Relaxed surfaces of CoGe2O6 (P42/mnm)

Miller indices refer to the conventional cell with roughly a = 4.4 Å, c = 8.6 Å. A slab's termination, or an adsorbate's site, needn't be the most stable one. Unless it was free, the lattice is the bulk crystal's, which may come from another functional.

A (110) slab (8 Co, 16 Ge and 48 O atoms, net moment 2 μB), relaxed in r2SCAN+U:
72
Lattice="6.1572 0 0 0 8.6421 0 0 0 25.6833" pbc="T T F"
O 3.052 1.362 6.918
O 3.072 7.282 6.92
O 3.066 4.321 7.01
O 1.143 0 8.046
O 4.981 0.001 8.047
O 1.15 2.806 7.991
O 4.976 2.804 7.992
O 1.149 5.838 7.988
O 4.976 5.838 7.997
Co 3.061 0 8.104
Ge 3.064 2.897 8.113
Co 6.142 4.322 8.145
Ge 3.062 5.747 8.112
Ge 6.141 1.437 8.373
Ge 6.142 7.206 8.373
O 3.066 1.454 9.332
O 3.059 7.189 9.332
O 3.064 4.322 9.421
O 6.152 4.322 10.142
O 6.155 1.45 10.156
O 6.146 7.194 10.156
Ge 3.072 1.455 11.225
Ge 3.069 7.188 11.225
O 1.861 0.002 11.266
O 4.282 0.001 11.259
O 1.883 2.88 11.292
O 4.262 2.877 11.279
Co 3.071 4.322 11.254
O 1.881 5.767 11.288
O 4.26 5.765 11.281
Co 6.149 0.001 11.361
Ge 6.151 2.911 11.357
Ge 6.148 5.732 11.358
O 6.149 1.439 12.531
O 6.148 7.205 12.531
O 6.148 4.322 12.576
O 3.08 4.322 13.135
O 3.083 1.427 13.157
O 3.078 7.217 13.156
Co 3.079 0.001 14.341
Ge 3.08 2.882 14.317
Ge 3.079 5.761 14.314
O 1.213 0.001 14.414
O 4.945 0.001 14.421
O 1.198 2.879 14.409
O 4.961 2.881 14.419
O 1.195 5.764 14.408
O 4.959 5.766 14.419
Ge 0.001 1.458 14.484
Co 0 4.323 14.451
Ge 0.001 7.188 14.482
O 3.081 1.447 15.54
O 3.075 7.195 15.539
O 3.076 4.322 15.556
O 0.008 4.322 16.277
O 0.01 1.447 16.353
O 0.007 7.196 16.353
Ge 3.085 1.43 17.34
Ge 3.086 7.209 17.339
Co 3.085 4.32 17.401
Co 0.008 0 17.59
O 1.927 -0.001 17.648
O 4.246 0 17.642
Ge 0.008 2.879 17.606
Ge 0.007 5.761 17.6
O 1.901 2.772 17.712
O 4.272 2.775 17.693
O 1.899 5.868 17.701
O 4.271 5.87 17.709
O 0.005 4.321 18.686
O -0.001 1.344 18.789
O 0.011 7.293 18.789

A (110) slab (8 Co, 16 Ge and 48 O atoms), relaxed in r2SCAN+U:
72
Lattice="6.1572 0 0 0 8.6421 0 0 0 25.6833" pbc="T T F"
O 3.051 1.348 6.9
O 3.071 7.296 6.899
O 3.067 4.322 7.011
O 1.177 2.775 8.009
O 4.963 2.77 7.973
O 1.173 5.87 7.987
O 4.958 5.87 7.996
O 4.989 8.641 8.03
O 1.15 0 8.062
Co 3.067 0.001 8.1
Ge 3.071 2.879 8.088
Ge 3.069 5.764 8.089
Co 6.141 4.321 8.304
Ge 6.145 1.433 8.356
Ge 6.145 7.21 8.357
O 3.087 1.448 9.336
O 3.074 7.195 9.335
O 3.079 4.323 9.417
O 6.145 4.323 10.139
O 6.142 1.451 10.157
O 6.136 7.194 10.158
Ge 3.078 1.454 11.202
Co 3.071 4.323 11.24
Ge 3.073 7.19 11.201
O 1.861 0.003 11.262
O 4.287 0 11.275
O 1.878 2.881 11.273
O 4.268 2.881 11.292
O 1.875 5.766 11.269
O 4.265 5.762 11.296
Co 6.152 0.001 11.356
Ge 6.153 2.883 11.385
Ge 6.146 5.762 11.388
O 0.002 1.429 12.541
O 0.001 7.215 12.542
O 0.008 4.322 12.56
O 3.06 4.322 13.135
O 3.072 1.429 13.152
O 3.065 7.216 13.151
Co 3.074 0.001 14.335
Ge 3.079 2.883 14.308
Ge 3.079 5.761 14.307
O 1.209 0.001 14.428
O 4.941 0.001 14.42
O 1.194 2.878 14.42
O 4.962 2.882 14.402
O 1.192 5.765 14.422
O 4.96 5.764 14.402
Ge 6.152 1.455 14.49
Co 6.156 4.322 14.454
Ge 6.154 7.19 14.491
O 3.088 1.449 15.536
O 3.083 7.194 15.536
O 3.085 4.322 15.556
O 6.152 4.321 16.274
O 6.156 1.447 16.357
O 6.153 7.196 16.357
Ge 3.084 1.43 17.336
Ge 3.084 7.209 17.335
Co 3.083 4.32 17.392
Co 0.005 -0.001 17.593
O 1.923 0 17.64
Ge 0.003 2.877 17.607
Ge 0.001 5.762 17.6
O 4.24 0 17.654
O 1.897 2.772 17.704
O 4.268 2.774 17.697
O 1.894 5.867 17.69
O 4.267 5.872 17.717
O 0.003 4.32 18.681
O 6.153 1.344 18.793
O 0.011 7.293 18.791

A (110) slab with H added as an adsorbate (8 Co, 16 Ge, 1 H and 48 O atoms, net moment 1 μB), relaxed in r2SCAN+U with the first 21 atoms held:
73
Lattice="6.1572 0 0 0 8.6421 0 0 0 25.6833" pbc="T T F"
O 3.055 1.371 5.662
O 3.079 7.275 5.662
O 3.073 4.323 5.756
O 1.159 2.804 6.734
O 4.985 2.804 6.736
O 1.158 5.842 6.727
O 4.983 5.841 6.741
O 1.152 0.001 6.784
O 4.989 0.002 6.784
Co 3.071 0.001 6.853
Ge 3.073 2.901 6.862
Co 6.151 4.321 6.888
Ge 3.069 5.743 6.865
Ge 6.15 1.435 7.112
Ge 6.15 7.209 7.113
O 3.075 1.457 8.081
O 3.068 7.187 8.082
O 3.07 4.321 8.168
O 6.156 1.448 8.896
O 6.154 4.322 8.882
O 6.151 7.196 8.896
O 1.863 0.001 10.015
O 4.284 0.001 10.017
Ge 3.074 1.459 9.974
O 1.881 2.879 10.03
O 4.268 2.878 10.034
Co 3.073 4.322 10.004
O 1.879 5.767 10.031
O 4.266 5.764 10.033
Ge 3.073 7.184 9.975
Co 6.154 0.001 10.094
Ge 6.153 2.907 10.089
Ge 6.152 5.736 10.089
O 0 1.439 11.262
O 6.156 4.322 11.329
O 6.151 7.204 11.262
O 3.069 1.444 11.916
O 3.066 4.322 11.859
O 3.063 7.2 11.916
Co 3.072 0.001 13.085
O 4.934 0.001 13.135
Ge 3.07 2.919 13.094
O 4.965 2.882 13.149
Ge 3.07 5.725 13.094
O 4.963 5.764 13.149
O 1.204 0.001 13.154
Ge 6.148 1.452 13.179
O 1.177 2.878 13.166
Co 6.148 4.322 13.177
O 1.175 5.764 13.166
Ge 6.147 7.193 13.178
O 3.08 1.454 14.291
O 3.076 4.323 14.287
O 3.074 7.189 14.291
O 6.127 1.422 15.063
O 6.135 4.321 15.091
O 6.122 7.22 15.063
Ge 3.061 1.447 16.08
Ge 3.06 7.194 16.08
Ge 6.141 2.825 16.254
Ge 6.14 5.816 16.256
Co 6.137 8.64 16.323
O 1.86 2.793 16.445
Co 3.049 4.321 16.355
O 1.86 5.845 16.447
O 1.9 8.641 16.383
O 4.217 8.64 16.406
O 4.253 2.793 16.499
O 4.25 5.841 16.492
O 6.143 1.371 17.514
O 0.022 4.318 17.518
O 6.146 7.256 17.512
H 5.424 4.318 18.12

A (110) slab with H added as an adsorbate (8 Co, 16 Ge, 1 H and 48 O atoms, net moment 1 μB), relaxed in r2SCAN+U with the first 21 atoms held:
73
Lattice="6.1572 0 0 0 8.6421 0 0 0 25.6833" pbc="T T F"
O 3.055 1.371 5.662
O 3.079 7.275 5.662
O 3.073 4.323 5.756
O 1.159 2.804 6.734
O 4.985 2.804 6.736
O 1.158 5.842 6.727
O 4.983 5.841 6.741
O 1.152 0.001 6.784
O 4.989 0.002 6.784
Co 3.071 0.001 6.853
Ge 3.073 2.901 6.862
Co 6.151 4.321 6.888
Ge 3.069 5.743 6.865
Ge 6.15 1.435 7.112
Ge 6.15 7.209 7.113
O 3.075 1.457 8.081
O 3.068 7.187 8.082
O 3.07 4.321 8.168
O 6.156 1.448 8.896
O 6.154 4.322 8.882
O 6.151 7.196 8.896
O 1.864 0.001 10.015
O 4.284 0.001 10.009
Ge 3.074 1.458 9.974
O 1.883 2.879 10.033
O 4.266 2.877 10.027
Co 3.074 4.322 10.002
O 1.882 5.768 10.033
O 4.264 5.765 10.027
Ge 3.074 7.186 9.973
Co 6.152 0 10.099
Ge 6.153 2.91 10.096
Ge 6.152 5.735 10.097
O 6.152 1.436 11.269
O 6.148 4.323 11.318
O 6.147 7.207 11.272
O 3.084 1.436 11.91
O 3.082 4.323 11.862
O 3.079 7.207 11.91
Co 3.076 0 13.08
O 1.191 2.877 13.141
Ge 3.078 2.908 13.081
Ge 3.077 5.733 13.081
Ge 0 1.458 13.203
O 4.966 2.878 13.158
Co 0 4.322 13.185
O 1.188 5.767 13.153
O 4.965 5.77 13.169
Ge 0 7.186 13.217
O 1.209 8.641 13.164
O 4.947 8.641 13.179
O 3.073 1.446 14.282
O 3.072 4.319 14.287
O 3.066 7.196 14.279
O 0.019 4.32 15.023
O 0.021 1.464 15.092
O 0.012 7.199 15.128
Ge 3.087 1.439 16.067
Ge 3.098 7.202 16.057
Co 0.01 0.039 16.33
Ge 0.011 2.895 16.331
Co 3.087 4.32 16.271
Ge 0.005 5.743 16.333
O 4.25 0.005 16.373
O 1.927 2.811 16.449
O 4.253 2.811 16.428
O 4.254 5.821 16.4
O 1.929 8.64 16.419
O 1.928 5.836 16.46
O 0.008 4.321 17.441
O 0.004 1.366 17.494
O 6.098 7.223 17.576
H 0.68 7.23 18.194

A (110) slab (8 Co, 16 Ge and 48 O atoms), relaxed in r2SCAN+U with the first 21 atoms held:
72
Lattice="6.1572 0 0 0 8.6421 0 0 0 25.6833" pbc="T T F"
O 3.055 1.371 5.662
O 3.079 7.275 5.662
O 3.073 4.323 5.756
O 1.159 2.804 6.734
O 4.985 2.804 6.736
O 1.158 5.842 6.727
O 4.983 5.841 6.741
O 1.152 0.001 6.784
O 4.989 0.002 6.784
Co 3.071 0.001 6.853
Ge 3.073 2.901 6.862
Co 6.151 4.321 6.888
Ge 3.069 5.743 6.865
Ge 6.15 1.435 7.112
Ge 6.15 7.209 7.113
O 3.075 1.457 8.081
O 3.068 7.187 8.082
O 3.07 4.321 8.168
O 6.156 1.448 8.896
O 6.154 4.322 8.882
O 6.151 7.196 8.896
O 1.864 0.001 10.013
O 4.284 0.001 10.012
Ge 3.074 1.458 9.975
O 1.883 2.878 10.031
O 4.265 2.877 10.029
Co 3.073 4.322 10.004
O 1.881 5.767 10.032
O 4.264 5.765 10.03
Ge 3.073 7.186 9.975
Co 6.152 0.001 10.099
Ge 6.153 2.909 10.095
Ge 6.152 5.734 10.096
O 6.154 1.437 11.269
O 6.152 4.322 11.315
O 6.148 7.207 11.269
O 3.075 1.437 11.912
O 3.072 4.322 11.866
O 3.069 7.207 11.912
Co 3.071 0.001 13.083
Ge 3.072 2.909 13.086
Ge 3.071 5.734 13.086
O 1.203 0.001 13.17
O 4.94 0.001 13.168
Ge 6.15 1.458 13.207
O 1.185 2.876 13.151
O 4.96 2.879 13.151
Co 6.15 4.322 13.178
O 1.183 5.765 13.151
O 4.958 5.767 13.151
Ge 6.149 7.186 13.206
O 3.073 1.448 14.286
O 3.07 4.321 14.299
O 3.067 7.196 14.286
O 6.149 4.322 15.014
O 6.15 1.456 15.1
O 6.142 7.187 15.1
Ge 3.069 1.435 16.069
Ge 3.07 7.209 16.07
Co 6.147 0 16.329
Ge 6.15 2.901 16.316
Co 3.068 4.323 16.293
Ge 6.145 5.744 16.32
O 1.909 0.001 16.395
O 4.228 -0.001 16.401
O 4.236 2.803 16.441
O 1.903 5.839 16.447
O 4.234 5.839 16.445
O 1.904 2.801 16.454
O 6.146 4.321 17.425
O 6.14 1.369 17.52
O 0.007 7.271 17.519
